Relaxed structures from a DFT study of Sn on Si's site in free-standing monolayer WSi2N4

They can include metastable forms and reference structures, such as a clean host or a free molecule. Learned potentials proposed many of the starting structures, and made any amorphous part.

A slab (N144Si71SnW36, charge -1, net moment 1 μB), relaxed in r2SCAN+rVV10:
252
Lattice="17.354 0 0 -8.677 15.029 0 0 0 23" pbc="T T F"
N 1.45 0.833 7.338
N 7.23 0.836 7.346
N 10.124 0.836 7.346
N 15.903 0.833 7.338
N 0 3.345 7.338
N 5.782 3.34 7.348
N 8.677 3.34 7.344
N 11.571 3.34 7.348
N 4.337 5.843 7.348
N 7.23 5.845 7.343
N 10.123 5.845 7.343
N 13.016 5.843 7.348
N -2.892 8.349 7.346
N 0 8.349 7.346
N 2.892 8.349 7.346
N 5.785 8.35 7.344
N 11.569 8.35 7.344
N 8.677 8.35 7.343
N -4.34 10.855 7.346
N -1.447 10.854 7.344
N 1.446 10.854 7.344
N 4.339 10.855 7.346
N 7.232 10.856 7.348
N 10.122 10.856 7.348
N -2.893 13.36 7.346
N 0 13.36 7.344
N 2.893 13.36 7.346
N 4.338 0.835 7.35
N 13.016 0.835 7.35
N 2.89 3.339 7.354
N 14.464 3.339 7.354
N -1.446 5.844 7.35
N 1.446 5.844 7.35
N -5.785 13.36 7.35
N 5.785 13.36 7.35
N 8.677 13.362 7.354
Si 0 1.67 7.826
Si 5.783 1.67 7.849
Si 8.677 1.67 7.844
Si 11.571 1.67 7.849
Si 7.23 4.175 7.844
Si 10.124 4.175 7.844
Si -2.891 6.679 7.849
Si 2.891 6.679 7.849
Si 5.784 6.679 7.844
Si 8.677 6.68 7.842
Si 11.57 6.679 7.844
Si -4.339 9.185 7.844
Si -1.446 9.184 7.846
Si 1.446 9.184 7.846
Si 4.338 9.185 7.844
Si 7.231 9.186 7.844
Si 10.122 9.186 7.844
Si -5.785 11.691 7.849
Si -2.893 11.69 7.846
Si 0 11.69 7.845
Si 2.892 11.69 7.846
Si 5.785 11.691 7.849
Si -1.447 14.194 7.846
Si 1.446 14.194 7.846
Si 2.89 1.669 7.856
Si 14.464 1.669 7.856
Si -1.444 4.174 7.856
Si 1.443 4.174 7.856
Si 4.335 4.173 7.852
Si 13.018 4.173 7.852
Si 0 6.679 7.85
Si 8.677 11.693 7.852
Si -7.231 14.197 7.856
Si -4.339 14.195 7.85
Si 4.339 14.195 7.85
Si 7.23 14.197 7.856
N 0 1.67 9.545
N 2.893 1.665 9.587
N 5.784 1.669 9.579
N 8.677 1.67 9.574
N 11.57 1.669 9.579
N 14.461 1.665 9.587
N -1.443 4.178 9.587
N 1.442 4.178 9.587
N 4.333 4.172 9.583
N 7.229 4.176 9.575
N 10.124 4.176 9.575
N 13.02 4.172 9.583
N -2.891 6.679 9.579
N 0 6.683 9.58
N 2.891 6.679 9.579
N 5.784 6.678 9.575
N 8.677 6.68 9.573
N 11.569 6.678 9.575
N -4.338 9.185 9.574
N -1.446 9.186 9.576
N 1.445 9.186 9.576
N 4.338 9.185 9.574
N 7.232 9.185 9.575
N 10.122 9.185 9.575
N -5.785 11.691 9.579
N -2.891 11.689 9.576
N 0 11.689 9.576
N 2.89 11.689 9.576
N 5.784 11.691 9.579
N 8.677 11.695 9.583
N -7.227 14.196 9.587
N -4.336 14.193 9.581
N -1.445 14.193 9.576
N 1.445 14.193 9.576
N 4.336 14.193 9.58
N 7.226 14.196 9.587
W 0 0.023 10.837
W 5.786 -0.001 10.829
W 8.677 0 10.827
W 11.567 -0.001 10.829
W -1.427 2.494 10.838
W 1.427 2.494 10.837
W 4.336 2.5 10.834
W 7.231 2.506 10.824
W 10.122 2.506 10.824
W 13.018 2.5 10.834
W -2.887 5.01 10.834
W 0 5.014 10.837
W 2.886 5.01 10.834
W 5.781 5.008 10.828
W 8.677 5.01 10.824
W 11.573 5.008 10.828
W -4.34 7.515 10.824
W -1.446 7.517 10.829
W 1.446 7.517 10.829
W 4.339 7.515 10.824
W 7.231 7.515 10.824
W 10.123 7.515 10.824
W -5.785 10.019 10.824
W -2.892 10.02 10.827
W 0 10.02 10.828
W 2.891 10.02 10.826
W 5.784 10.019 10.824
W 8.677 10.024 10.827
W -7.228 12.529 10.834
W -4.337 12.523 10.829
W -1.446 12.524 10.828
W 1.445 12.524 10.828
W 4.336 12.523 10.829
W 7.227 12.529 10.834
W -5.781 15.027 10.837
W 5.781 15.027 10.837
N 0 1.67 11.978
N 2.888 1.663 12.087
N 5.792 1.672 12.073
N 8.677 1.672 12.074
N 11.561 1.671 12.073
N 14.466 1.662 12.087
N -1.438 4.175 12.087
N 1.437 4.175 12.087
N 4.335 4.173 12.08
N 7.231 4.176 12.074
N 10.122 4.176 12.074
N 13.018 4.173 12.08
N -2.898 6.686 12.073
N 0 6.688 12.079
N 2.897 6.686 12.073
N 5.785 6.68 12.074
N 8.677 6.68 12.074
N 11.568 6.68 12.074
N -4.34 9.184 12.074
N -1.447 9.187 12.078
N 1.446 9.187 12.078
N 4.34 9.184 12.074
N 7.231 9.184 12.074
N 10.123 9.184 12.074
N -5.782 11.682 12.073
N -2.891 11.688 12.078
N 0 11.689 12.078
N 2.89 11.688 12.078
N 5.782 11.682 12.073
N 8.677 11.693 12.08
N -7.227 14.202 12.087
N -4.332 14.19 12.079
N -1.444 14.194 12.078
N 1.444 14.194 12.078
N 4.331 14.19 12.079
N 7.226 14.202 12.087
Si 2.86 1.651 13.839
Si 5.785 1.669 13.809
Si 8.677 1.671 13.808
Si 11.568 1.669 13.809
Si 14.494 1.651 13.839
Si -1.413 4.156 13.839
Si 1.413 4.157 13.839
Si 4.324 4.167 13.818
Si 7.228 4.175 13.809
Si 10.126 4.174 13.809
Si 13.03 4.167 13.818
Si -2.892 6.681 13.809
Si 0 6.673 13.821
Si 2.892 6.681 13.809
Si 5.783 6.677 13.809
Si 8.677 6.68 13.808
Si 11.571 6.677 13.809
Si -4.339 9.184 13.808
Si -1.446 9.183 13.813
Si 1.446 9.183 13.813
Si 4.339 9.185 13.808
Si 7.232 9.187 13.808
Si 10.122 9.187 13.809
Si -5.783 11.689 13.809
Si -2.894 11.69 13.813
Si 0 11.69 13.813
Si 2.893 11.69 13.813
Si 5.783 11.689 13.809
Si 8.677 11.706 13.818
Si -7.231 14.232 13.839
Si -4.345 14.198 13.821
Si -1.448 14.195 13.813
Si 1.447 14.195 13.813
Si 4.344 14.198 13.821
Si 7.23 14.232 13.839
N 4.362 0.838 14.296
N 7.236 0.836 14.304
N 10.117 0.836 14.304
N 12.991 0.838 14.296
N 2.887 3.337 14.317
N 5.785 3.342 14.303
N 8.677 3.342 14.303
N 11.568 3.342 14.303
N 14.466 3.337 14.317
N 4.34 5.845 14.303
N 7.231 5.845 14.304
N 10.122 5.845 14.304
N 13.013 5.845 14.303
N -1.461 5.864 14.296
N 1.46 5.864 14.296
N 5.786 8.349 14.303
N 8.677 8.349 14.304
N 11.567 8.349 14.303
N -2.897 8.354 14.304
N 0 8.354 14.308
N 2.896 8.354 14.304
N -4.337 10.849 14.304
N 4.336 10.849 14.304
N -1.446 10.855 14.308
N 1.446 10.855 14.308
N 7.232 10.853 14.303
N 10.122 10.853 14.303
N -5.775 13.338 14.296
N 5.775 13.337 14.296
N -2.889 13.357 14.308
N 0 13.359 14.308
N 2.888 13.357 14.308
N 8.677 13.365 14.316
N 1.559 0.77 14.441
N 15.795 0.77 14.441
N 0 3.47 14.441
Sn 0 1.671 15.662

A slab (N144Si71SnW36, charge -1, net moment 1 μB), relaxed in HSE06:
252
Lattice="17.3367 0 0 -8.6683 15.014 0 0 0 23" pbc="T T F"
N 1.449 0.832 7.342
N 15.887 0.832 7.342
N 0 3.342 7.342
N 8.668 3.337 7.349
N 7.223 5.839 7.347
N 10.113 5.839 7.347
N -2.89 8.34 7.35
N 5.779 8.341 7.348
N 8.668 8.342 7.347
N 11.557 8.341 7.348
N -4.335 10.844 7.35
N -1.445 10.843 7.349
N 1.445 10.843 7.349
N 0 13.346 7.349
N 4.333 0.834 7.355
N 7.223 0.835 7.35
N 10.114 0.835 7.351
N 13.003 0.834 7.355
N 2.887 3.335 7.359
N 5.777 3.337 7.353
N 11.56 3.336 7.353
N 14.45 3.335 7.359
N -1.445 5.838 7.355
N 1.444 5.838 7.355
N 4.333 5.837 7.353
N 13.003 5.837 7.353
N 0 8.341 7.35
N 2.889 8.34 7.35
N 4.335 10.844 7.35
N 7.224 10.845 7.353
N 10.112 10.845 7.353
N -5.779 13.346 7.355
N -2.89 13.346 7.35
N 2.89 13.346 7.351
N 5.779 13.347 7.355
N 8.668 13.349 7.359
Si 0 1.668 7.829
Si 8.668 1.668 7.849
Si 7.222 4.171 7.849
Si 10.114 4.171 7.849
Si 5.778 6.672 7.849
Si 8.668 6.673 7.847
Si 11.558 6.672 7.849
Si -4.334 9.175 7.849
Si 4.334 9.175 7.849
Si 7.224 9.176 7.849
Si 10.112 9.176 7.849
Si 0 11.678 7.85
Si 2.887 1.667 7.861
Si 5.777 1.668 7.854
Si 11.559 1.668 7.854
Si 14.449 1.666 7.861
Si -1.442 4.17 7.861
Si 1.442 4.17 7.861
Si 4.331 4.169 7.857
Si 13.005 4.169 7.857
Si -2.889 6.672 7.853
Si 0 6.672 7.855
Si 2.888 6.672 7.853
Si -1.445 9.175 7.85
Si 1.444 9.175 7.85
Si -5.78 11.679 7.853
Si -2.89 11.678 7.85
Si 2.889 11.678 7.851
Si 5.779 11.679 7.854
Si 8.668 11.681 7.857
Si -7.223 14.183 7.861
Si -4.335 14.18 7.855
Si -1.445 14.18 7.85
Si 1.445 14.18 7.851
Si 4.334 14.18 7.856
Si 7.223 14.183 7.861
N 0 1.668 9.548
N 2.891 1.663 9.591
N 5.778 1.668 9.583
N 8.668 1.668 9.579
N 11.559 1.668 9.584
N 14.446 1.662 9.592
N -1.441 4.175 9.591
N 1.44 4.175 9.591
N 4.328 4.167 9.587
N 7.222 4.171 9.579
N 10.114 4.171 9.579
N 13.008 4.167 9.588
N -2.888 6.672 9.583
N 0 6.676 9.585
N 2.888 6.673 9.583
N 5.779 6.671 9.579
N 8.668 6.673 9.577
N 11.558 6.671 9.579
N -4.334 9.175 9.578
N -1.444 9.177 9.58
N 1.444 9.177 9.58
N 4.334 9.176 9.578
N 7.225 9.176 9.579
N 10.111 9.176 9.578
N -5.779 11.679 9.583
N -2.888 11.677 9.58
N 0 11.678 9.58
N 2.888 11.677 9.58
N 5.778 11.679 9.583
N 8.668 11.684 9.587
N -7.218 14.182 9.591
N -4.331 14.178 9.584
N -1.444 14.179 9.58
N 1.444 14.179 9.581
N 4.331 14.179 9.585
N 7.217 14.182 9.591
W 0 0.02 10.832
W 5.781 -0.001 10.825
W 8.668 0 10.823
W 11.555 -0.001 10.825
W -1.427 2.492 10.833
W 1.427 2.492 10.832
W 4.332 2.497 10.831
W 7.224 2.503 10.82
W 10.112 2.503 10.82
W 13.005 2.497 10.831
W -2.884 5.006 10.831
W 0 5.01 10.833
W 2.883 5.006 10.83
W 5.775 5.003 10.823
W 8.668 5.005 10.82
W 11.561 5.003 10.824
W -4.335 7.507 10.82
W -1.445 7.51 10.824
W 1.445 7.51 10.824
W 4.335 7.507 10.82
W 7.224 7.507 10.82
W 10.113 7.507 10.82
W -5.779 10.008 10.819
W -2.889 10.01 10.822
W 0 10.01 10.823
W 2.889 10.01 10.822
W 5.779 10.008 10.82
W 8.668 10.014 10.823
W -7.22 12.516 10.83
W -4.332 12.51 10.824
W -1.444 12.511 10.823
W 1.444 12.511 10.824
W 4.332 12.51 10.825
W 7.22 12.517 10.83
W -5.774 15.011 10.833
W 5.774 15.011 10.834
N -0.001 1.669 11.959
N 2.886 1.66 12.075
N 5.787 1.67 12.06
N 8.668 1.67 12.061
N 11.55 1.67 12.061
N 14.451 1.659 12.076
N -1.435 4.172 12.075
N 1.435 4.172 12.075
N 4.331 4.169 12.068
N 7.224 4.171 12.062
N 10.112 4.171 12.062
N 13.006 4.169 12.068
N -2.895 6.679 12.06
N 0 6.682 12.067
N 2.895 6.679 12.06
N 5.78 6.673 12.062
N 8.668 6.673 12.061
N 11.557 6.673 12.062
N -4.336 9.174 12.061
N -1.445 9.178 12.065
N 1.445 9.178 12.065
N 4.336 9.174 12.061
N 7.224 9.175 12.061
N 10.113 9.174 12.061
N -5.776 11.67 12.06
N -2.888 11.676 12.065
N 0 11.678 12.066
N 2.888 11.676 12.066
N 5.776 11.67 12.06
N 8.668 11.681 12.067
N -7.218 14.188 12.075
N -4.327 14.176 12.067
N -1.443 14.179 12.065
N 1.442 14.179 12.066
N 4.326 14.176 12.068
N 7.217 14.188 12.075
Si 2.858 1.647 13.828
Si 14.478 1.647 13.83
Si 5.781 1.667 13.795
Si 8.668 1.669 13.795
Si 11.556 1.667 13.796
Si -1.412 4.153 13.828
Si 1.411 4.154 13.828
Si 4.32 4.162 13.805
Si 7.221 4.17 13.795
Si 10.116 4.17 13.796
Si 13.017 4.162 13.805
Si -2.889 6.675 13.795
Si 0 6.667 13.808
Si 2.889 6.675 13.795
Si 5.777 6.671 13.795
Si 8.668 6.673 13.794
Si 11.559 6.67 13.795
Si -4.335 9.175 13.794
Si -1.445 9.174 13.8
Si 1.444 9.174 13.8
Si 4.335 9.175 13.795
Si 7.225 9.178 13.795
Si 10.112 9.178 13.795
Si -5.777 11.677 13.795
Si -2.89 11.678 13.8
Si 0 11.678 13.8
Si 2.89 11.678 13.8
Si 5.777 11.677 13.796
Si 8.668 11.695 13.804
Si -7.221 14.218 13.828
Si -4.339 14.183 13.808
Si -1.446 14.18 13.8
Si 1.446 14.181 13.8
Si 4.339 14.183 13.809
Si 7.221 14.218 13.829
N 4.359 0.836 14.283
N 7.23 0.835 14.291
N 10.107 0.835 14.292
N 12.978 0.836 14.285
N 2.885 3.334 14.302
N 5.78 3.338 14.29
N 8.668 3.338 14.29
N 11.557 3.338 14.291
N 14.451 3.333 14.304
N 4.336 5.839 14.29
N 7.224 5.839 14.291
N 10.112 5.839 14.291
N 13 5.839 14.29
N -1.459 5.858 14.284
N 1.459 5.859 14.283
N -2.894 8.346 14.291
N 0 8.345 14.295
N 2.893 8.346 14.291
N 5.78 8.34 14.29
N 8.668 8.34 14.291
N 11.556 8.34 14.289
N -4.332 10.838 14.291
N -1.444 10.844 14.295
N 1.444 10.844 14.295
N 4.332 10.838 14.291
N 7.224 10.842 14.29
N 10.112 10.842 14.29
N -5.769 13.323 14.283
N -2.886 13.343 14.296
N 0 13.345 14.295
N 2.885 13.344 14.296
N 5.768 13.324 14.284
N 8.668 13.352 14.303
N 1.561 0.767 14.437
N 15.775 0.768 14.438
N 0 3.469 14.436
Sn 0.002 1.669 15.658

A slab (N144Si71SnW36, charge -2), relaxed in r2SCAN+rVV10:
252
Lattice="17.354 0 0 -8.677 15.029 0 0 0 23" pbc="T T F"
N 1.45 0.833 7.343
N 15.903 0.833 7.343
N 0 3.345 7.343
N 4.338 0.835 7.357
N 7.23 0.835 7.354
N 10.124 0.835 7.354
N 13.016 0.835 7.357
N 2.891 3.339 7.36
N 5.783 3.34 7.356
N 8.677 3.34 7.353
N 11.57 3.34 7.356
N 14.462 3.339 7.36
N -1.446 5.844 7.357
N 1.445 5.844 7.357
N 4.337 5.844 7.356
N 7.23 5.845 7.352
N 10.123 5.845 7.352
N 13.016 5.844 7.356
N -2.892 8.349 7.354
N 0 8.349 7.355
N 2.892 8.349 7.354
N 5.784 8.35 7.353
N 8.677 8.35 7.352
N 11.569 8.35 7.353
N -4.339 10.855 7.354
N -1.447 10.854 7.355
N 1.446 10.854 7.355
N 4.338 10.855 7.354
N 7.231 10.856 7.356
N 10.122 10.856 7.355
N -5.785 13.36 7.357
N -2.893 13.36 7.356
N 0 13.359 7.355
N 2.893 13.36 7.356
N 5.785 13.36 7.357
N 8.677 13.361 7.36
Si 0 1.67 7.842
Si 2.888 1.669 7.873
Si 5.781 1.669 7.864
Si 8.677 1.669 7.86
Si 11.572 1.669 7.864
Si 14.465 1.669 7.873
Si -1.444 4.172 7.873
Si 1.443 4.172 7.873
Si 4.334 4.173 7.867
Si 7.229 4.174 7.86
Si 10.125 4.174 7.86
Si 13.019 4.173 7.867
Si -2.89 6.677 7.864
Si 0 6.677 7.866
Si 2.89 6.677 7.864
Si 5.783 6.679 7.86
Si 8.677 6.68 7.858
Si 11.571 6.679 7.86
Si -4.338 9.185 7.86
Si -1.446 9.183 7.862
Si 1.445 9.183 7.862
Si 4.337 9.185 7.86
Si 7.231 9.187 7.86
Si 10.123 9.187 7.86
Si -5.786 11.693 7.864
Si -2.894 11.69 7.862
Si 0 11.689 7.861
Si 2.893 11.69 7.862
Si 5.785 11.693 7.864
Si 8.677 11.694 7.867
Si -7.232 14.198 7.873
Si -4.342 14.196 7.866
Si -1.448 14.195 7.862
Si 1.447 14.195 7.862
Si 4.341 14.196 7.867
Si 7.231 14.198 7.873
N 0 1.67 9.556
N 2.889 1.667 9.596
N 5.782 1.67 9.59
N 8.677 1.669 9.587
N 11.571 1.67 9.591
N 14.464 1.667 9.597
N -1.443 4.174 9.596
N 1.442 4.174 9.596
N 4.336 4.174 9.593
N 7.23 4.175 9.588
N 10.124 4.175 9.588
N 13.017 4.174 9.593
N -2.891 6.678 9.59
N 0 6.679 9.593
N 2.891 6.678 9.59
N 5.784 6.679 9.587
N 8.677 6.68 9.586
N 11.569 6.679 9.587
N -4.338 9.185 9.587
N -1.446 9.185 9.59
N 1.445 9.185 9.59
N 4.337 9.185 9.587
N 7.231 9.185 9.587
N 10.122 9.185 9.587
N -5.786 11.691 9.59
N -2.892 11.69 9.59
N 0 11.689 9.59
N 2.892 11.69 9.59
N 5.785 11.691 9.59
N 8.677 11.691 9.593
N -7.23 14.198 9.596
N -4.339 14.195 9.593
N -1.447 14.194 9.59
N 1.446 14.194 9.59
N 4.339 14.195 9.593
N 7.23 14.198 9.596
W 0 0.032 10.85
W 5.783 0.001 10.843
W 8.677 0 10.841
W 11.571 0.001 10.843
W 1.418 2.489 10.85
W 4.332 2.504 10.848
W 7.229 2.505 10.838
W 10.124 2.505 10.838
W 13.021 2.504 10.848
W -2.889 5.005 10.848
W 2.888 5.005 10.848
W 5.782 5.008 10.841
W 8.677 5.01 10.838
W 11.572 5.008 10.841
W -4.338 7.514 10.838
W -1.446 7.513 10.843
W 1.446 7.513 10.843
W 4.338 7.514 10.838
W 7.23 7.515 10.838
W 10.123 7.515 10.838
W -5.786 10.02 10.838
W -2.893 10.02 10.841
W 0 10.019 10.842
W 2.892 10.02 10.841
W 5.785 10.02 10.838
W 8.677 10.022 10.841
W -7.233 12.53 10.848
W -4.34 12.526 10.843
W -1.447 12.525 10.842
W 1.446 12.525 10.842
W 4.34 12.526 10.843
W 7.233 12.53 10.848
W 2.888 0.002 10.852
W 14.465 0.002 10.852
W -1.419 2.489 10.85
W 0 5.006 10.852
N 0 1.67 12.027
N 2.882 1.666 12.108
N 5.791 1.673 12.09
N 8.677 1.672 12.089
N 11.562 1.673 12.09
N 14.471 1.666 12.108
N -1.438 4.168 12.108
N 1.438 4.168 12.108
N 4.338 4.175 12.096
N 7.231 4.176 12.089
N 10.122 4.176 12.089
N 13.016 4.175 12.096
N -2.898 6.684 12.089
N 0 6.684 12.095
N 2.897 6.684 12.089
N 5.785 6.68 12.089
N 8.677 6.68 12.089
N 11.568 6.68 12.089
N -4.34 9.184 12.088
N -1.447 9.186 12.093
N 1.446 9.186 12.093
N 4.34 9.184 12.088
N 7.231 9.183 12.089
N 10.123 9.183 12.089
N -5.784 11.683 12.089
N -2.892 11.688 12.093
N 0 11.689 12.093
N 2.891 11.688 12.093
N 5.783 11.683 12.089
N 8.677 11.69 12.096
N -7.233 14.205 12.108
N -4.335 14.192 12.095
N -1.445 14.194 12.093
N 1.445 14.194 12.093
N 4.334 14.192 12.096
N 7.232 14.205 12.108
Si 5.784 1.668 13.822
Si 8.677 1.67 13.821
Si 11.57 1.668 13.822
Si 4.321 4.165 13.831
Si 7.227 4.174 13.821
Si 10.127 4.174 13.821
Si 13.032 4.166 13.831
Si -2.891 6.68 13.822
Si 0 6.671 13.835
Si 2.89 6.68 13.822
Si 5.781 6.677 13.821
Si 8.677 6.68 13.82
Si 11.572 6.677 13.821
Si -4.339 9.185 13.821
Si -1.446 9.183 13.826
Si 1.446 9.183 13.826
Si 4.338 9.185 13.821
Si 7.231 9.189 13.821
Si 10.122 9.189 13.821
Si -5.784 11.691 13.822
Si -2.894 11.691 13.826
Si 0 11.689 13.826
Si 2.894 11.691 13.826
Si 5.783 11.691 13.822
Si 8.677 11.709 13.831
Si -4.346 14.199 13.835
Si -1.448 14.195 13.826
Si 1.448 14.195 13.826
Si 4.346 14.199 13.835
Si 2.857 1.65 13.851
Si 14.496 1.65 13.851
Si -1.412 4.155 13.851
Si 1.411 4.155 13.851
Si -7.231 14.234 13.851
Si 7.231 14.234 13.851
N 4.364 0.837 14.317
N 7.237 0.836 14.323
N 10.116 0.836 14.323
N 12.99 0.837 14.318
N 2.888 3.338 14.338
N 5.786 3.342 14.323
N 8.677 3.342 14.321
N 11.568 3.342 14.323
N 14.466 3.338 14.338
N 4.34 5.845 14.322
N 7.231 5.845 14.322
N 10.122 5.845 14.322
N 13.013 5.845 14.322
N -1.461 5.866 14.317
N 1.46 5.866 14.317
N 5.786 8.349 14.321
N 8.677 8.349 14.322
N 11.567 8.349 14.321
N -2.897 8.355 14.323
N 0 8.355 14.327
N 2.896 8.355 14.323
N -4.336 10.848 14.323
N 4.336 10.848 14.323
N -1.446 10.855 14.326
N 1.445 10.855 14.326
N 7.231 10.852 14.322
N 10.122 10.853 14.322
N -5.774 13.336 14.317
N 5.773 13.336 14.318
N -2.889 13.357 14.327
N 0 13.359 14.326
N 2.888 13.357 14.327
N 8.677 13.364 14.338
N 1.57 0.763 14.477
N 15.783 0.763 14.477
N 0 3.484 14.477
Sn 0 1.67 15.657

A slab (N144Si71SnW36, charge -2), relaxed in HSE06:
252
Lattice="17.3367 0 0 -8.6683 15.014 0 0 0 23" pbc="T T F"
N 1.449 0.832 7.348
N 15.887 0.831 7.348
N 0 3.342 7.348
N 4.333 0.834 7.363
N 7.223 0.834 7.36
N 10.114 0.834 7.36
N 13.003 0.834 7.363
N 2.888 3.336 7.366
N 5.777 3.336 7.361
N 8.668 3.337 7.358
N 11.559 3.336 7.361
N 14.448 3.336 7.366
N -1.445 5.838 7.363
N 1.444 5.838 7.363
N 4.333 5.838 7.361
N 7.223 5.839 7.357
N 10.113 5.839 7.357
N 13.003 5.838 7.361
N -2.889 8.341 7.36
N 0 8.34 7.361
N 2.889 8.341 7.36
N 5.779 8.341 7.358
N 8.668 8.341 7.357
N 11.557 8.341 7.358
N -4.335 10.844 7.36
N -1.445 10.843 7.36
N 1.445 10.843 7.36
N 4.334 10.844 7.36
N 7.224 10.845 7.361
N 10.112 10.845 7.361
N -5.779 13.346 7.363
N -2.89 13.346 7.361
N 0 13.346 7.361
N 2.89 13.346 7.362
N 5.779 13.346 7.363
N 8.668 13.347 7.366
Si 0 1.668 7.848
Si 2.885 1.667 7.88
Si 5.775 1.667 7.87
Si 8.668 1.668 7.866
Si 11.561 1.668 7.871
Si 14.451 1.667 7.88
Si -1.442 4.168 7.88
Si 1.442 4.168 7.88
Si 4.33 4.168 7.873
Si 7.222 4.17 7.866
Si 10.115 4.17 7.866
Si 13.006 4.168 7.873
Si -2.887 6.67 7.87
Si 0 6.67 7.873
Si 2.887 6.67 7.87
Si 5.777 6.672 7.865
Si 8.668 6.673 7.863
Si 11.559 6.672 7.865
Si -4.334 9.176 7.865
Si -1.444 9.174 7.868
Si 1.444 9.174 7.868
Si 4.333 9.176 7.865
Si 7.224 9.177 7.865
Si 10.113 9.177 7.865
Si -5.78 11.681 7.87
Si -2.891 11.679 7.868
Si 0 11.678 7.867
Si 2.89 11.679 7.868
Si 5.78 11.681 7.87
Si 8.668 11.682 7.874
Si -7.225 14.184 7.88
Si -4.337 14.182 7.873
Si -1.446 14.18 7.868
Si 1.446 14.18 7.868
Si 4.337 14.182 7.873
Si 7.224 14.184 7.88
N 0 1.668 9.561
N 2.887 1.666 9.602
N 5.777 1.668 9.596
N 8.668 1.668 9.593
N 11.56 1.668 9.596
N 14.45 1.665 9.603
N -1.441 4.17 9.602
N 1.44 4.17 9.602
N 4.332 4.17 9.599
N 7.223 4.171 9.593
N 10.114 4.171 9.593
N 13.004 4.169 9.599
N -2.888 6.671 9.596
N 0 6.672 9.599
N 2.888 6.671 9.596
N 5.779 6.672 9.592
N 8.668 6.673 9.591
N 11.557 6.672 9.592
N -4.334 9.176 9.592
N -1.444 9.175 9.595
N 1.444 9.175 9.595
N 4.333 9.176 9.592
N 7.224 9.176 9.592
N 10.112 9.176 9.592
N -5.78 11.68 9.596
N -2.889 11.678 9.595
N 0 11.678 9.595
N 2.889 11.678 9.595
N 5.78 11.68 9.596
N 8.668 11.68 9.599
N -7.222 14.184 9.602
N -4.335 14.181 9.599
N -1.445 14.18 9.595
N 1.445 14.18 9.596
N 4.335 14.181 9.599
N 7.222 14.184 9.602
W 0 0.031 10.846
W 2.885 0.003 10.849
W 5.777 0.001 10.84
W 8.668 0 10.838
W 11.559 0.001 10.841
W 14.451 0.003 10.85
W -1.417 2.486 10.847
W 1.417 2.487 10.846
W 4.328 2.502 10.846
W 7.223 2.503 10.835
W 10.114 2.503 10.835
W 13.009 2.502 10.846
W -2.886 5 10.845
W 0 5 10.849
W 2.886 5 10.845
W 5.777 5.003 10.838
W 8.668 5.005 10.835
W 11.56 5.003 10.838
W -4.334 7.506 10.834
W -1.445 7.505 10.84
W 1.445 7.505 10.84
W 4.334 7.506 10.834
W 7.224 7.507 10.834
W 10.113 7.507 10.834
W -5.78 10.01 10.834
W -2.89 10.009 10.837
W 0 10.009 10.839
W 2.89 10.009 10.837
W 5.78 10.01 10.835
W 8.668 10.012 10.838
W -7.226 12.517 10.845
W -4.336 12.513 10.84
W -1.445 12.512 10.839
W 1.445 12.512 10.839
W 4.335 12.513 10.84
W 7.226 12.517 10.845
N 0 1.669 12.013
N 2.879 1.665 12.098
N 5.786 1.671 12.078
N 8.668 1.67 12.077
N 11.551 1.671 12.078
N 14.458 1.665 12.098
N -1.436 4.163 12.098
N 1.436 4.163 12.097
N 4.334 4.171 12.084
N 7.225 4.171 12.077
N 10.112 4.171 12.077
N 13.002 4.171 12.085
N -2.895 6.678 12.077
N 0 6.678 12.084
N 2.895 6.678 12.078
N 5.78 6.674 12.077
N 8.668 6.673 12.076
N 11.556 6.674 12.077
N -4.336 9.174 12.076
N -1.446 9.176 12.08
N 1.445 9.176 12.08
N 4.336 9.174 12.076
N 7.224 9.174 12.077
N 10.113 9.174 12.076
N -5.778 11.67 12.077
N -2.889 11.676 12.08
N 0 11.678 12.081
N 2.889 11.676 12.081
N 5.778 11.67 12.078
N 8.668 11.677 12.084
N -7.226 14.191 12.098
N -4.33 14.178 12.084
N -1.444 14.18 12.081
N 1.443 14.18 12.081
N 4.33 14.178 12.084
N 7.225 14.191 12.098
Si 2.856 1.647 13.841
Si 14.48 1.647 13.842
Si 5.779 1.667 13.809
Si 8.668 1.668 13.809
Si 11.558 1.667 13.81
Si -1.41 4.151 13.841
Si 1.41 4.152 13.841
Si 4.318 4.161 13.819
Si 7.22 4.169 13.808
Si 10.117 4.169 13.809
Si 13.019 4.161 13.819
Si -2.888 6.674 13.809
Si 0 6.664 13.822
Si 2.888 6.674 13.809
Si 5.776 6.67 13.808
Si 8.668 6.673 13.807
Si 11.561 6.67 13.808
Si -4.334 9.175 13.808
Si -1.445 9.173 13.813
Si 1.444 9.173 13.813
Si 4.334 9.176 13.808
Si 7.224 9.179 13.808
Si 10.112 9.179 13.808
Si -5.777 11.679 13.809
Si -2.891 11.679 13.813
Si 0 11.678 13.813
Si 2.891 11.679 13.814
Si 5.777 11.679 13.809
Si 8.668 11.697 13.818
Si -7.222 14.22 13.842
Si -4.341 14.184 13.823
Si -1.447 14.181 13.813
Si 1.446 14.181 13.814
Si 4.341 14.184 13.823
Si 7.222 14.22 13.842
N 4.361 0.836 14.306
N 7.23 0.835 14.311
N 10.106 0.835 14.312
N 12.975 0.835 14.307
N 2.886 3.334 14.326
N 5.781 3.338 14.31
N 8.668 3.338 14.309
N 11.556 3.338 14.311
N 14.45 3.334 14.327
N 4.337 5.839 14.31
N 7.225 5.839 14.309
N 10.112 5.84 14.309
N 13 5.839 14.311
N -1.46 5.861 14.306
N 1.46 5.861 14.306
N -2.894 8.347 14.311
N 0 8.346 14.315
N 2.894 8.347 14.311
N 5.78 8.34 14.308
N 8.668 8.34 14.309
N 11.556 8.34 14.308
N -4.332 10.837 14.311
N -1.444 10.844 14.313
N 1.444 10.844 14.314
N 4.331 10.837 14.311
N 7.224 10.841 14.31
N 10.112 10.841 14.31
N -5.767 13.322 14.306
N -2.885 13.343 14.315
N 0 13.345 14.314
N 2.885 13.343 14.315
N 5.766 13.322 14.306
N 8.668 13.351 14.326
N 1.574 0.76 14.477
N 15.761 0.76 14.478
N 0 3.485 14.476
Sn 0.001 1.669 15.652
